Pd2GaPb3 (Fmm2)

This crystal was derived from RhIn2 (I4/mcm; itself a constructed crystal) by replacing Rh by Pd, then replacing 75% of the In by Pb in an ordered pattern, then replacing In by Ga.

We optimised the atoms and lattice with plane-wave PBEsol, keeping the symmetry. For comparison we relaxed it with the hybrid HSEsol, the machine-learned potential PET-OMAD-S and r2SCAN.

Computing times, on virtual CPUs of a shared AMD EPYC server
Method | k-points | One run
PBEsol | 9×9×9 | 89 s on 1 CPU
r2SCAN | 9×9×9 | 88 s on 1 CPU
HSEsol | 7×7×7 | 88 s on 6 CPUs
PET-OMAD-S | n/a | under 1 s on 1 CPU
One run is the wall time to compute the 6-atom cell from scratch, at fixed geometry with those k-points, plus any analysis of its bands, orbitals and charges, which differs between methods.

HSEsol tends to make a metal's bands too wide and its moments too large, so a GGA is often nearer to measurement. HSEsol is HSE06's screened hybrid on PBEsol in place of PBE. The density of states is a broadened average over interpolated bands, and can be 20% or more from the value at the Fermi level itself.

The crystal is orthorhombic (Fmm2). Its primitive cell in POSCAR format:
Pd2GaPb3
1.0
-3.2818 3.2818 2.8634
3.2818 -3.2818 2.8634
3.3965 3.3965 -2.8634
Pd Pb Ga
2 3 1
Direct
0.2605 0.2605 0.021
0.7605 0.7605 0.021
0.6496 0.1496 0.7992
0.1682 0.3404 0.5086
0.8404 0.6682 0.5086
0.3209 0.8209 0.1417

Property | PBEsol | HSEsol | PET-OMAD-S | r2SCAN
Formation energy (eV/atom) | −0.217 | n/a | −0.207 | −0.207
Volume per atom (Å³) | 21.28 | 20.99 | 21.35 | 21.91
Bulk modulus (GPa) | 82 | n/a | 75 | 73
Density of states at E_F (states/eV per atom) | 0.41 | 0.33 | n/a | 0.41
Shear modulus (GPa) | 24 | n/a | 19 | 20
Debye temperature from elasticity (K) | 172 | n/a | 156 | 158

It has no band gap in PBEsol, and the states at the Fermi level are mainly Pb p and Pd d. It has none in HSEsol either.

At 0 K, PBEsol finds no imaginary vibration at the zone centre, though PET-OMAD-S finds it unstable, with imaginary vibration in a supercell of 48 atoms (down to 37i cm⁻¹).